Relaxed structures from a DFT study of the intrinsic stacking fault on (111) in a random zinc-blende In0.25Al0.75P alloy

They can include metastable forms and reference structures, such as a clean host or a free molecule. Learned potentials proposed many of the starting structures, and made any amorphous part.

The alloy (54 Al, 18 In and 72 P atoms), relaxed in r2SCAN:
144
Lattice="11.8373 -6.8343 0 0 13.6685 0 -1.9729 1.139 19.354" pbc="T T T"
Al 5.984 -1.109 0.419
Al 9.922 -1.111 0.38
Al -0.019 2.304 0.378
Al 3.975 2.328 0.401
Al 7.891 2.284 0.425
Al 5.912 5.646 0.415
Al 1.956 5.699 0.384
Al 9.823 5.69 0.435
Al -0.027 9.077 0.446
In 3.91 9.07 0.444
In 1.913 12.529 0.406
In 7.94 -4.564 0.462
P 5.979 -1.3 2.771
P 10.028 -1.201 2.766
P -0.103 2.21 2.768
P 4.056 2.349 2.771
P 7.882 2.388 2.805
P 5.891 5.725 2.819
P 9.799 5.699 2.828
P 1.991 5.872 2.765
P -0.015 9.124 2.853
P 1.84 12.446 2.937
P 3.942 9.122 2.98
P 7.904 9.086 3.01
Al 9.879 -3.413 3.645
In 3.972 -0.035 3.634
Al 9.851 3.44 3.6
In 1.95 3.476 3.606
Al 0.029 6.875 3.631
Al -0.087 13.646 3.582
In 7.963 -0.008 3.655
Al 5.94 3.476 3.65
Al 7.846 6.8 3.653
Al 3.957 6.857 3.66
Al 1.95 10.207 3.696
Al 5.928 10.204 3.704
P -0.044 13.672 5.92
P 9.878 -3.256 6.024
P 9.732 3.36 5.981
P 7.722 6.732 6.02
P 0.018 6.898 6.031
P 5.949 -3.434 6.089
P 5.877 3.389 6.059
P 1.984 3.566 6.137
P 3.938 6.841 6.051
P 2.092 10.196 6.063
P 4.107 -0.076 6.158
P 7.934 -0.009 6.189
In 1.998 1.135 6.847
Al 9.888 1.155 6.846
Al 0.006 4.653 6.84
In 9.761 8 6.834
Al 7.882 -2.277 6.877
Al 5.991 1.138 6.892
Al 7.831 4.505 6.855
Al 3.975 4.612 6.867
Al 1.997 7.968 6.859
Al 5.875 7.97 6.861
In -0.019 11.341 6.886
Al 4.004 11.351 6.91
P 9.921 1.285 9.217
P 0.098 4.623 9.197
P 3.972 4.697 9.244
P 7.809 -2.368 9.251
P 3.943 -2.276 9.301
P 6.081 1.064 9.257
P 7.88 4.538 9.255
P 1.985 8.034 9.254
P 5.882 7.988 9.261
P 1.955 0.983 9.351
P 9.701 7.883 9.359
P -0.014 11.402 9.432
In 3.998 2.282 10.038
Al 5.958 5.735 10.028
Al 1.99 5.78 10.018
Al 5.926 -1.175 10.081
In 9.846 -1.098 10.099
In -0.06 2.263 10.129
Al 7.949 2.287 10.055
Al 9.816 5.646 10.134
Al 0.033 9.129 10.101
Al 3.947 9.142 10.068
Al 7.818 9.088 10.104
Al 1.98 12.46 10.173
P 8.042 2.18 12.434
P 1.855 5.779 12.381
P 6.035 5.757 12.395
P 7.877 -4.536 12.489
P 5.956 -1.137 12.483
P 3.939 2.171 12.54
P 9.842 5.651 12.52
P 0.023 9.091 12.485
P 3.95 9.286 12.451
P 9.859 -1.163 12.644
P 1.957 12.524 12.567
P -0.159 2.19 12.651
Al 5.949 -3.392 13.282
Al 3.975 -0.054 13.28
Al 7.901 -0.019 13.329
In 1.917 3.442 13.343
In 5.994 3.393 13.314
Al 9.909 3.378 13.263
Al -0.032 6.854 13.331
In 3.95 6.892 13.28
Al 7.926 6.874 13.272
Al 1.947 10.252 13.293
Al -0.049 13.6 13.34
Al 9.804 -3.425 13.375
P 4.066 0.061 15.631
P 9.923 3.309 15.634
P 7.878 6.934 15.649
P 6.058 -3.481 15.666
P 7.898 0.011 15.726
P -0.003 6.819 15.727
P 1.874 10.154 15.671
P -0.126 13.582 15.722
P 9.884 -3.405 15.756
P 5.819 3.38 15.838
P 3.96 6.852 15.821
P 1.951 3.589 15.858
Al 7.932 -2.261 16.508
In 1.965 1.149 16.536
Al 9.88 1.109 16.515
Al 1.953 7.927 16.531
Al 5.937 7.972 16.526
Al 9.814 7.997 16.513
Al -0.047 11.315 16.477
In 3.963 11.356 16.465
Al 5.956 1.135 16.576
Al -0.04 4.6 16.593
Al 3.942 4.604 16.613
In 7.925 4.567 16.567
P -0.137 11.308 18.849
P 7.99 -2.187 18.89
P 9.882 1.155 18.92
P 1.979 7.827 18.909
P 5.894 7.857 18.918
P 9.709 8.048 18.899
P 3.943 -2.173 18.976
P 5.968 1.155 18.983
P 3.974 4.546 18.986
P -0.006 4.554 18.997
P 2.073 1.2 19.073
P 7.899 4.553 19.106

The alloy (54 Al, 18 In and 72 P atoms), relaxed in r2SCAN:
144
Lattice="11.8373 -6.8343 0 0 13.6685 0 0 -2.2781 19.3524" pbc="T T T"
Al 7.957 -4.533 0.38
Al 1.946 -1.131 0.408
Al 5.973 -1.105 0.434
Al 9.867 -1.123 0.382
Al 7.875 2.2 0.447
Al 11.812 2.236 0.426
Al 0.046 2.305 0.378
Al 3.929 2.292 0.414
Al 1.912 5.68 0.424
In 5.915 5.682 0.424
In 3.887 9.123 0.414
In 9.905 5.727 0.471
P 7.954 -4.728 2.739
P 1.859 -1.215 2.793
P 6.046 -1.079 2.797
P 9.864 -1.024 2.772
P 0.157 2.211 2.764
P 7.857 2.288 2.843
P 11.785 2.259 2.823
P 3.96 2.46 2.79
P 1.946 5.715 2.836
P 3.818 9.035 2.942
P 5.924 5.712 2.966
P 9.868 5.675 3.016
In 5.96 -3.466 3.639
In 9.929 -3.422 3.634
Al 11.822 0.015 3.609
In 3.926 0.053 3.604
Al 9.824 3.374 3.636
Al 1.99 3.465 3.626
Al 1.885 10.218 3.592
Al 0.006 0.005 3.657
Al 7.928 0.047 3.666
Al 5.93 3.446 3.665
Al 3.922 6.79 3.68
Al 7.899 6.792 3.71
P 1.928 10.248 5.927
P 11.702 -0.062 5.987
P 0.014 0.161 6.033
P 9.698 3.313 6.01
P 1.987 3.484 6.028
P 7.857 -0.033 6.069
P 3.959 0.148 6.136
P 5.912 3.427 6.055
P 4.065 6.773 6.052
P 7.921 6.817 6.092
P 6.084 -3.5 6.161
P 9.904 -3.427 6.174
In 3.973 -2.284 6.842
Al 1.981 1.238 6.838
Al 0.019 4.568 6.846
In 11.733 4.58 6.836
Al 9.854 -5.692 6.876
Al 7.968 -2.282 6.895
Al 9.806 1.091 6.861
Al 5.951 1.195 6.866
Al 3.968 4.551 6.859
Al 7.852 4.552 6.86
In 1.955 7.916 6.885
Al 5.974 7.929 6.911
P 9.777 -5.782 9.25
P 2.071 1.211 9.194
P 5.948 1.282 9.245
P 0.056 4.703 9.217
P 3.924 -2.434 9.345
P 8.055 -2.35 9.259
P 9.851 1.124 9.261
P 3.956 4.618 9.255
P 7.853 4.575 9.262
P 5.915 7.973 9.301
P 11.672 4.467 9.36
P 1.957 7.984 9.43
In 5.967 -1.137 10.033
Al 7.93 2.324 10.035
Al 3.965 2.363 10.019
Al 7.896 -4.587 10.08
In 11.816 -4.516 10.094
In 1.911 -1.149 10.122
Al 9.926 -1.129 10.06
Al 11.788 2.229 10.135
Al 2.006 5.714 10.104
Al 5.917 5.724 10.074
Al 9.79 5.672 10.105
Al 3.953 9.041 10.165
P 10.025 -1.241 12.441
P 8.011 2.348 12.403
P 3.832 2.356 12.383
P 7.925 -4.544 12.48
P 5.91 -1.254 12.534
P 11.816 2.229 12.521
P 2.004 5.677 12.489
P 9.846 5.715 12.49
P 5.921 5.866 12.461
P 11.83 -4.584 12.636
P 1.807 -1.226 12.643
P 3.933 9.104 12.556
Al 5.939 -3.475 13.288
Al 9.876 -3.442 13.334
In 3.888 0.013 13.338
In 7.968 -0.026 13.288
Al 1.937 3.435 13.315
In 5.92 3.472 13.297
Al 9.908 3.458 13.284
Al 0.054 6.793 13.276
Al 3.922 6.844 13.309
Al 7.92 6.874 13.27
Al 1.93 10.182 13.318
Al 11.77 -6.841 13.376
P 6.016 -3.362 15.645
P 8.028 6.801 15.644
P 9.87 -3.415 15.735
P 1.96 3.405 15.701
P 9.872 3.523 15.667
P 0.072 6.727 15.652
P 3.847 6.762 15.695
P 1.86 10.166 15.69
P 0.011 0.021 15.758
P 7.787 -0.042 15.803
P 5.928 3.436 15.846
P 3.918 0.158 15.852
Al 9.899 -5.683 16.546
Al 7.918 -2.284 16.547
In 9.886 1.136 16.545
Al 0.014 4.52 16.523
Al 3.899 4.521 16.513
Al 7.918 4.59 16.481
Al 11.834 4.585 16.504
Al 1.923 7.929 16.507
In 5.946 7.943 16.52
In 3.92 -2.272 16.574
Al 1.935 1.191 16.566
Al 5.913 1.164 16.598
P 7.908 4.676 18.846
P 7.91 -2.3 18.938
P 11.826 -2.288 18.934
P 0.112 -2.192 18.887
P 3.805 4.483 18.877
P 1.815 8.042 18.893
P 9.909 -5.67 18.957
P 5.935 0.996 18.96
P 1.979 1.163 18.958
P 6.016 -5.63 19.056
P 3.953 -2.298 19.127
P 9.838 1.026 19.074

The alloy (54 Al, 18 In and 72 P atoms), relaxed in r2SCAN:
144
Lattice="11.8373 -6.8343 0 0 13.6685 0 1.9729 1.139 19.352" pbc="T T T"
Al 9.917 -1.113 0.349
In 11.855 -4.558 0.432
In 5.899 -1.116 0.446
Al 3.922 2.322 0.42
Al 7.927 2.301 0.405
Al 11.859 2.28 0.412
Al 2.016 5.73 0.389
Al 5.917 5.71 0.388
Al 9.859 5.653 0.441
Al 3.874 9.083 0.45
In 7.898 9.069 0.445
Al 1.906 12.485 0.424
P 9.917 -1.307 2.716
P 3.84 2.224 2.801
P 8.003 2.329 2.775
P 11.842 2.382 2.794
P 2.129 5.636 2.772
P 9.832 5.724 2.837
P 5.94 5.881 2.77
P 1.896 12.511 2.822
P 3.911 9.131 2.857
P 11.84 -4.583 2.987
P 5.803 -1.208 2.968
P 7.902 9.123 2.981
Al 3.851 -0.026 3.572
In 11.893 -0.015 3.639
Al 1.973 3.425 3.648
In 5.906 3.481 3.61
Al 9.891 3.465 3.639
Al 3.968 6.88 3.63
Al 1.952 10.269 3.625
Al 9.878 -3.457 3.698
In 7.941 -0.043 3.656
Al 11.79 6.799 3.651
Al 7.904 6.862 3.671
Al 5.898 10.208 3.682
P 3.897 -0.001 5.913
P 1.981 3.579 6.027
P 11.67 6.734 6.019
P 3.962 6.898 6.031
P 1.838 10.193 5.999
P 9.899 -3.43 6.084
P 9.825 3.386 6.052
P 5.933 3.568 6.139
P 7.884 6.842 6.059
P 6.04 10.191 6.053
P 8.062 -0.079 6.174
P 11.874 -0.011 6.177
In 5.941 1.133 6.836
In 1.871 1.165 6.837
Al 3.95 4.652 6.838
Al 1.991 7.984 6.846
Al 7.951 -2.323 6.91
Al 11.826 -2.273 6.882
Al 9.944 1.141 6.9
Al 11.772 4.508 6.858
Al 7.925 4.61 6.869
Al 5.94 7.968 6.859
Al 9.823 7.974 6.859
In 3.931 11.339 6.882
P 4.042 4.622 9.195
P 7.918 4.694 9.247
P 2.023 8.114 9.218
P 11.751 -2.365 9.256
P 7.889 -2.28 9.301
P 5.898 0.982 9.342
P 10.031 1.066 9.265
P 11.818 4.539 9.257
P 5.926 8.034 9.253
P 9.826 7.991 9.259
P 1.808 1.048 9.36
P 3.932 11.401 9.427
In 7.942 2.276 10.037
Al 9.899 5.739 10.032
Al 5.935 5.78 10.016
Al 11.763 -4.579 10.103
Al 9.869 -1.173 10.087
In 3.885 2.262 10.128
Al 11.897 2.292 10.065
In 1.956 5.732 10.106
Al 3.972 9.128 10.094
Al 7.889 9.138 10.069
Al 1.922 12.477 10.128
Al 5.927 -1.209 10.165
P 11.996 2.19 12.447
P 5.805 5.78 12.379
P 9.978 5.767 12.399
P 11.825 -4.531 12.487
P 9.902 -1.133 12.491
P 7.894 2.16 12.54
P 3.968 9.093 12.476
P 7.893 9.281 12.451
P 1.95 12.479 12.512
P 5.91 -1.144 12.557
P 3.793 2.188 12.65
P 1.976 5.666 12.653
Al 9.89 -3.393 13.275
Al 3.898 -0.078 13.318
Al 7.919 -0.06 13.303
Al 11.856 -0.015 13.325
In 5.876 3.438 13.329
In 9.937 3.402 13.31
Al 3.92 6.861 13.327
In 7.89 6.892 13.301
Al 11.878 6.878 13.262
Al 2.031 10.215 13.284
Al 5.887 10.254 13.28
Al 1.917 3.401 13.385
P 11.833 6.939 15.636
P 9.988 -3.482 15.654
P 3.817 -0.107 15.691
P 11.853 0.017 15.717
P 7.995 0.052 15.665
P 3.953 6.837 15.721
P 2.055 10.152 15.667
P 5.805 10.161 15.652
P 1.995 3.414 15.772
P 9.755 3.393 15.833
P 5.911 3.588 15.839
P 7.895 6.857 15.85
In 7.889 -2.335 16.479
Al 11.865 -2.263 16.476
Al 1.945 1.131 16.517
Al 9.906 1.144 16.549
In 5.87 1.152 16.523
Al 3.923 4.611 16.545
In 11.87 4.573 16.543
Al 1.999 7.944 16.531
Al 9.893 7.97 16.514
Al 3.924 11.331 16.53
Al 7.88 4.605 16.646
Al 5.895 7.962 16.555
P 11.828 -2.166 18.838
P 9.964 1.205 18.935
P 4.034 4.653 18.919
P 9.892 7.829 18.896
P 2.02 7.995 18.947
P 5.93 7.992 18.949
P 3.937 11.372 18.94
P 1.934 14.683 18.91
P 7.9 4.552 19.038
P 7.755 11.311 18.995
P 5.76 1.209 19.053
P 11.874 4.547 19.073

The alloy (54 Al, 18 In and 72 P atoms), relaxed in r2SCAN:
144
Lattice="11.8373 -6.8343 0 0 13.6685 0 0 -2.2781 19.3514" pbc="T T T"
In 9.915 -5.709 0.371
In 3.903 -2.274 0.408
Al 7.948 -2.184 0.387
Al 9.862 1.128 0.419
Al 1.954 1.196 0.4
Al 5.973 1.206 0.424
Al 3.908 4.532 0.413
Al 7.889 4.523 0.433
Al 0.017 4.608 0.372
Al 1.907 7.929 0.399
In 5.917 7.884 0.38
Al 0.007 11.367 0.442
P 7.913 -2.128 2.755
P 9.891 1.141 2.817
P 1.814 1.246 2.781
P 6.046 1.232 2.806
P 3.955 4.529 2.816
P 7.894 4.543 2.826
P 0.116 4.65 2.756
P 11.813 4.562 2.844
P 1.983 7.945 2.808
P 9.825 -5.815 2.905
P 3.821 -2.336 2.92
P 5.932 7.792 2.906
In 3.923 0.089 3.628
Al 9.839 3.4 3.594
Al 1.978 3.468 3.622
Al 5.937 3.454 3.634
Al 3.93 6.776 3.637
Al 0.007 6.857 3.603
Al 1.893 10.197 3.596
Al 11.817 -6.837 3.651
In 5.956 -3.462 3.659
In 9.915 -3.396 3.666
Al 7.931 0.058 3.661
Al 7.892 6.747 3.699
P 1.932 10.219 5.94
P 11.704 -0.066 5.986
P 0.01 0.138 6.035
P 9.696 3.323 5.983
P 5.91 3.441 6.036
P 1.983 3.484 6.031
P 4.065 6.775 6.023
P 7.851 -0.028 6.07
P 7.926 6.795 6.088
P 6.088 -3.497 6.182
P 9.903 -3.425 6.203
P 3.959 0.158 6.161
In 3.968 -2.284 6.846
Al 9.807 1.1 6.842
Al 1.97 1.234 6.839
Al 3.965 4.557 6.846
In 11.738 4.56 6.843
Al 9.853 -5.703 6.872
Al 7.967 -2.275 6.911
Al 5.952 1.21 6.865
Al 7.853 4.544 6.862
Al 0.02 4.569 6.857
In 1.959 7.895 6.9
Al 5.977 7.92 6.896
P 9.774 -5.787 9.248
P 9.851 1.126 9.247
P 2.062 1.207 9.197
P 5.947 1.287 9.244
P 3.955 4.62 9.245
P 0.054 4.7 9.229
P 8.052 -2.349 9.272
P 7.855 4.567 9.262
P 5.916 7.966 9.289
P 3.925 -2.433 9.353
P 11.673 4.461 9.365
P 1.963 7.975 9.439
In 5.966 -1.131 10.039
Al 7.932 2.32 10.037
Al 3.959 2.365 10.009
Al 7.893 -4.593 10.079
In 11.811 -4.521 10.104
In 1.91 -1.152 10.134
Al 9.922 -1.123 10.061
Al 11.79 2.223 10.131
Al 2.007 5.706 10.11
Al 5.918 5.721 10.068
Al 9.79 5.67 10.102
Al 3.959 9.038 10.164
P 10.016 -1.23 12.442
P 3.822 2.365 12.371
P 8.01 2.35 12.404
P 7.924 -4.552 12.481
P 5.914 -1.244 12.541
P 11.824 2.228 12.514
P 2 5.676 12.494
P 9.851 5.715 12.486
P 5.922 5.868 12.453
P 11.826 -4.588 12.649
P 3.94 9.101 12.556
P 1.813 -1.228 12.658
Al 5.944 -3.469 13.286
Al 9.87 -3.435 13.325
In 3.892 0.029 13.335
In 7.965 -0.014 13.315
Al 1.932 3.436 13.323
In 5.911 3.474 13.285
Al 9.915 3.456 13.268
Al 0.049 6.795 13.274
Al 3.923 6.838 13.306
Al 7.924 6.862 13.275
Al 1.938 10.173 13.322
Al 11.771 -6.849 13.391
P 6.022 -3.357 15.642
P 9.887 3.515 15.645
P 0.062 6.731 15.65
P 9.859 -3.405 15.72
P 1.95 3.406 15.713
P 3.851 6.748 15.692
P 8.035 6.772 15.654
P 1.879 10.144 15.698
P 0.008 0 15.781
P 7.784 -0.018 15.838
P 3.925 0.186 15.847
P 5.91 3.444 15.83
Al 9.893 -5.671 16.52
Al 7.917 -2.268 16.546
Al 11.835 -2.309 16.511
In 3.927 -2.244 16.537
Al 3.89 4.518 16.531
Al 7.922 4.542 16.465
Al 1.929 7.899 16.508
In 5.952 7.937 16.483
Al 0.011 11.384 16.507
Al 1.929 1.187 16.562
Al 5.906 1.2 16.622
In 9.895 1.152 16.567
P 7.938 4.4 18.818
P 9.886 -5.567 18.905
P 11.797 -2.266 18.912
P 7.894 -2.225 18.931
P 1.939 1.162 18.945
P 3.794 4.479 18.906
P 1.856 7.872 18.893
P 0.149 11.298 18.885
P 6.046 -5.645 18.999
P 5.909 1.176 18.998
P 3.968 -2.119 19.072
P 9.873 1.13 19.104

The alloy (54 Al, 18 In and 72 P atoms), relaxed in r2SCAN:
144
Lattice="11.8373 -6.8343 0 0 13.6685 0 1.9729 1.139 19.3541" pbc="T T T"
Al 11.821 -2.261 0.376
Al 7.94 -2.243 0.401
Al 1.96 1.175 0.427
Al 5.933 1.177 0.402
Al 9.867 1.15 0.38
Al 7.913 4.541 0.417
Al 11.856 4.531 0.424
Al 3.881 4.556 0.393
Al 1.927 7.949 0.367
In 5.91 7.905 0.42
In 9.913 7.976 0.393
In 3.911 11.384 0.456
P 9.882 1.272 2.747
P 7.914 -2.442 2.776
P 11.792 -2.395 2.763
P 1.925 1.144 2.832
P 5.815 1.087 2.765
P 11.88 4.573 2.822
P 3.797 4.654 2.776
P 8.007 4.655 2.798
P 2.095 8.062 2.751
P 9.872 7.953 2.937
P 5.937 7.932 2.962
P 3.96 11.356 2.993
Al 3.885 -0.012 3.572
In 7.912 -0.049 3.629
In 11.889 -0.002 3.633
Al 1.931 3.422 3.603
In 5.901 3.48 3.613
Al 9.903 3.474 3.63
Al 11.825 6.813 3.643
Al 1.964 10.258 3.648
Al 9.867 -3.466 3.66
Al 7.917 6.849 3.698
Al 3.936 6.869 3.654
Al 5.952 10.207 3.666
P 3.921 0.005 5.921
P 9.825 3.39 6.05
P 1.969 3.568 5.998
P 11.685 6.737 6.019
P 1.833 10.18 6.022
P 6.068 10.2 6.047
P 9.901 -3.438 6.06
P 5.93 3.573 6.146
P 7.893 6.848 6.084
P 3.947 6.901 6.055
P 8.051 -0.08 6.154
P 11.871 -0.013 6.176
In 1.887 1.164 6.84
Al 3.935 4.645 6.83
Al 7.966 -2.319 6.908
Al 11.823 -2.28 6.865
In 5.951 1.142 6.859
Al 9.937 1.141 6.884
Al 11.773 4.51 6.862
Al 7.927 4.612 6.873
Al 1.98 7.977 6.872
Al 5.94 7.975 6.856
Al 9.837 7.975 6.862
In 3.942 11.335 6.873
P 11.751 -2.368 9.241
P 4.034 4.619 9.189
P 2.02 8.114 9.239
P 7.897 -2.28 9.296
P 10.025 1.067 9.252
P 11.818 4.542 9.261
P 7.919 4.697 9.25
P 5.926 8.037 9.251
P 9.832 7.991 9.263
P 1.816 1.05 9.363
P 5.905 0.986 9.36
P 3.937 11.398 9.422
In 7.948 2.284 10.047
Al 9.901 5.74 10.041
Al 5.929 5.779 10.008
Al 11.768 -4.578 10.1
Al 9.873 -1.171 10.078
In 3.889 2.266 10.138
Al 11.888 2.292 10.066
In 1.949 5.726 10.107
Al 3.976 9.128 10.103
Al 7.892 9.139 10.067
Al 1.927 12.476 10.125
Al 5.932 -1.214 10.162
P 11.982 2.187 12.448
P 5.793 5.779 12.373
P 9.98 5.763 12.411
P 7.893 9.281 12.45
P 11.824 -4.535 12.482
P 9.899 -1.133 12.479
P 7.886 2.171 12.548
P 3.969 9.091 12.488
P 1.954 12.477 12.51
P 5.911 -1.15 12.552
P 3.788 2.191 12.66
P 1.96 5.662 12.652
Al 9.893 -3.39 13.265
Al 3.904 -0.079 13.313
Al 7.918 -0.055 13.285
Al 11.842 -0.016 13.33
In 5.866 3.447 13.346
In 9.932 3.399 13.333
Al 3.905 6.851 13.325
In 7.883 6.888 13.289
Al 11.885 6.877 13.267
Al 2.022 10.209 13.274
Al 5.893 10.254 13.294
Al 1.907 3.401 13.39
P 10 -3.477 15.641
P 7.997 0.062 15.64
P 11.856 6.946 15.643
P 3.838 -0.106 15.685
P 11.833 0.016 15.725
P 3.927 6.819 15.719
P 2.041 10.142 15.652
P 5.822 10.166 15.675
P 1.981 3.418 15.777
P 7.89 6.858 15.836
P 9.755 3.391 15.861
P 5.9 3.601 15.861
In 7.916 -2.313 16.47
Al 11.861 -2.256 16.498
Al 1.98 1.139 16.515
In 5.887 1.159 16.519
In 11.873 4.579 16.542
Al 1.977 7.935 16.525
Al 5.872 7.94 16.52
Al 9.891 7.972 16.474
Al 3.908 11.323 16.496
Al 9.888 1.136 16.574
Al 3.899 4.597 16.572
Al 7.88 4.616 16.649
P 9.902 7.842 18.834
P 11.844 -2.162 18.871
P 2.114 1.054 18.898
P 5.781 7.911 18.888
P 1.942 7.969 18.935
P 3.844 11.305 18.88
P 8.002 -2.231 18.981
P 9.862 1.162 18.971
P 5.917 1.268 19.044
P 3.898 4.563 18.96
P 7.88 4.594 19.034
P 11.856 4.562 19.069

The alloy (54 Al, 18 In and 72 P atoms), relaxed in r2SCAN:
144
Lattice="11.8373 -6.8343 0 0 13.6685 0 -1.9729 1.139 19.3525" pbc="T T T"
In 9.906 -5.689 0.408
Al 7.93 -2.233 0.409
Al 9.882 1.138 0.398
Al 1.96 1.17 0.379
Al 5.957 1.21 0.399
Al 7.891 4.526 0.434
Al -0.028 4.614 0.379
Al 3.927 4.555 0.396
Al 1.91 7.932 0.394
In 5.905 7.913 0.416
Al 0.02 11.353 0.434
In 3.917 11.372 0.414
P 1.843 1.097 2.745
P 7.86 -2.4 2.789
P 9.988 1.217 2.776
P 5.946 1.287 2.764
P 4.055 4.646 2.781
P 7.915 4.578 2.828
P -0.15 4.659 2.765
P 1.985 7.945 2.804
P 0.035 11.369 2.834
P 3.954 11.219 2.932
P 5.923 7.938 2.954
P 9.826 7.974 2.96
Al 9.835 -3.399 3.641
In 3.951 -0.017 3.628
Al 9.876 3.443 3.592
In 1.947 3.482 3.605
Al 5.95 3.482 3.648
Al 0.017 6.876 3.625
Al -0.045 13.632 3.583
In 7.943 -0.004 3.654
Al 7.867 6.803 3.674
Al 3.942 6.853 3.656
Al 1.967 10.186 3.656
Al 5.936 10.185 3.688
P -0.011 13.646 5.929
P 9.868 -3.262 6.027
P 9.735 3.354 5.981
P 7.734 6.733 6.043
P 0.014 6.899 6.031
P 2.098 10.182 6.037
P 5.964 -3.444 6.081
P 5.876 3.394 6.061
P 1.984 3.566 6.14
P 3.93 6.851 6.054
P 4.105 -0.072 6.156
P 7.927 -0.011 6.192
Al 9.883 1.151 6.846
Al 0 4.651 6.833
In 9.79 7.989 6.835
Al 7.881 -2.279 6.884
In 2.005 1.139 6.867
Al 5.988 1.143 6.892
Al 7.836 4.504 6.859
Al 3.974 4.619 6.865
Al 1.99 7.968 6.861
Al 5.878 7.968 6.865
In -0.008 11.318 6.892
Al 4.008 11.345 6.885
P 9.916 1.282 9.22
P 0.092 4.623 9.192
P 3.972 4.701 9.244
P 7.804 -2.367 9.255
P 6.077 1.068 9.258
P 7.877 4.537 9.258
P 1.98 8.036 9.254
P 5.88 7.988 9.266
P 3.943 11.389 9.281
P 1.955 0.989 9.367
P 9.709 7.882 9.36
P -0.011 11.395 9.434
In 4 2.288 10.046
Al 5.956 5.737 10.037
Al 1.986 5.78 10.013
Al 5.92 -1.174 10.076
In 9.843 -1.102 10.104
In -0.062 2.269 10.142
Al 7.947 2.287 10.06
Al 9.817 5.643 10.129
Al 0.029 9.125 10.106
Al 3.944 9.143 10.065
Al 7.822 9.086 10.1
Al 1.986 12.455 10.163
P 8.043 2.182 12.441
P 1.853 5.778 12.376
P 6.035 5.761 12.407
P 3.949 9.286 12.448
P 7.884 -4.538 12.484
P 5.952 -1.135 12.477
P 3.941 2.174 12.548
P 9.847 5.645 12.513
P 0.024 9.089 12.489
P 1.967 12.519 12.555
P 9.856 -1.172 12.651
P -0.158 2.189 12.664
Al 5.953 -3.393 13.265
Al 3.974 -0.052 13.283
Al 7.897 -0.02 13.326
In 1.918 3.447 13.348
In 5.995 3.396 13.324
Al 9.913 3.377 13.27
Al -0.037 6.85 13.325
In 3.941 6.894 13.286
Al 7.938 6.874 13.269
Al 1.947 10.254 13.294
Al -0.039 13.589 13.322
Al 9.801 -3.432 13.398
P 6.061 -3.483 15.642
P 4.054 0.065 15.637
P 9.923 3.315 15.646
P 7.902 6.939 15.646
P 7.884 0.013 15.721
P -0.018 6.821 15.717
P 1.872 10.167 15.675
P -0.105 13.563 15.697
P 9.873 -3.414 15.789
P 5.811 3.388 15.849
P 3.939 6.867 15.831
P 1.944 3.603 15.862
Al 7.914 -2.255 16.508
Al 9.867 1.107 16.503
In 1.951 1.162 16.525
Al 1.92 7.944 16.527
Al 5.944 7.968 16.486
Al 9.863 7.968 16.513
Al -0.044 11.317 16.499
In 3.976 11.353 16.451
Al 5.946 1.137 16.574
Al -0.049 4.609 16.592
Al 3.935 4.619 16.613
In 7.92 4.575 16.559
P 5.955 7.834 18.849
P 7.897 -2.154 18.885
P 9.833 1.148 18.9
P 1.83 7.913 18.9
P -0.107 11.288 18.884
P -1.845 14.713 18.892
P 4.069 -2.233 18.957
P 5.924 1.169 18.975
P -0.044 4.586 18.989
P 3.943 4.597 18.982
P 1.996 1.272 19.054
P 7.901 4.556 19.092
